K2MgGeSe2S2 (C2)

This crystal was built from K2MgGeSe4 (I-42m; itself a constructed crystal) by replacing 50% of the Se by S in an ordered pattern.

Our DFT code relaxed the cell in r2SCAN, with our DFT code's soft PAW datasets, plane waves to 500 eV, Gaussian smearing of 0.02 eV. That geometry also served for the hybrid HSE06 (our DFT code). A copy was also relaxed with PBEsol (our DFT code).

Computing times, on virtual CPUs of a shared AMD EPYC server
Method | k-points | One run
r2SCAN (our DFT code) | 5×5×5 | 2.1 min on 1 CPU
PBEsol (our DFT code) | 5×5×5 | 62 s on 1 CPU
r2SCAN+rVV10 (VASP) | 5×5×5 | not given
DD-RSH-CAM (VASP) | 3×3×3 | not given
HSE06 (our DFT code) | 3×3×3 | 75 s on 1 CPU
One run is the wall time to compute the 8-atom cell from scratch, at fixed geometry with those k-points, plus any analysis of its bands, orbitals and charges, which differs between methods. One run of DD-RSH-CAM (VASP) leaves out the run for its permittivity.

The formation energy's elemental references include the S8 molecule.

The crystal is monoclinic, C2 (No. 5), with a = 10.211 Å, b = 7.929 Å, c = 6.534 Å, β = 129.2°. Its sites are Mg 2a (0, 0.011, 0); K 2a (0, 0.510, 0), 2b (0, 0.492, 1/2); Ge 2b (0, 0.002, 1/2); Se 4c (0.3341, 0.336, 0.110); S 4c (0.1542, 0.156, 0.433).

Property | Method and value
Band gap (eV) | r2SCAN gives 2.83, HSE06 gives 3.49, PBEsol gives 2.29
Formation energy (eV/atom) | r2SCAN gives −1.188, PBEsol gives −1.008
Volume per atom (Å³) | r2SCAN gives 25.62, PBEsol gives 24.78
Mean static permittivity | r2SCAN gives 7.8, PBEsol gives 8.6

In r2SCAN the gap is direct; the valence edge is mainly Se p and S p; the conduction edge is mainly Ge s, Se p and S p. Local-orbital vdW-DF2 in the program SIESTA disagrees on the volume per atom, giving 27.70 Å³. The hybrid DD-RSH-CAM in the program VASP disagrees on the band gap, giving 4.43 eV. MS-B86bl in the program VASP has no result, as its relaxation didn't settle in 14 steps.

At 0 K, r2SCAN finds no imaginary vibration at the zone centre. Its r2SCAN energy of mixing from K2MgGeSe4 and K2MgGeS4 in the I-42m structure is +5 meV/atom.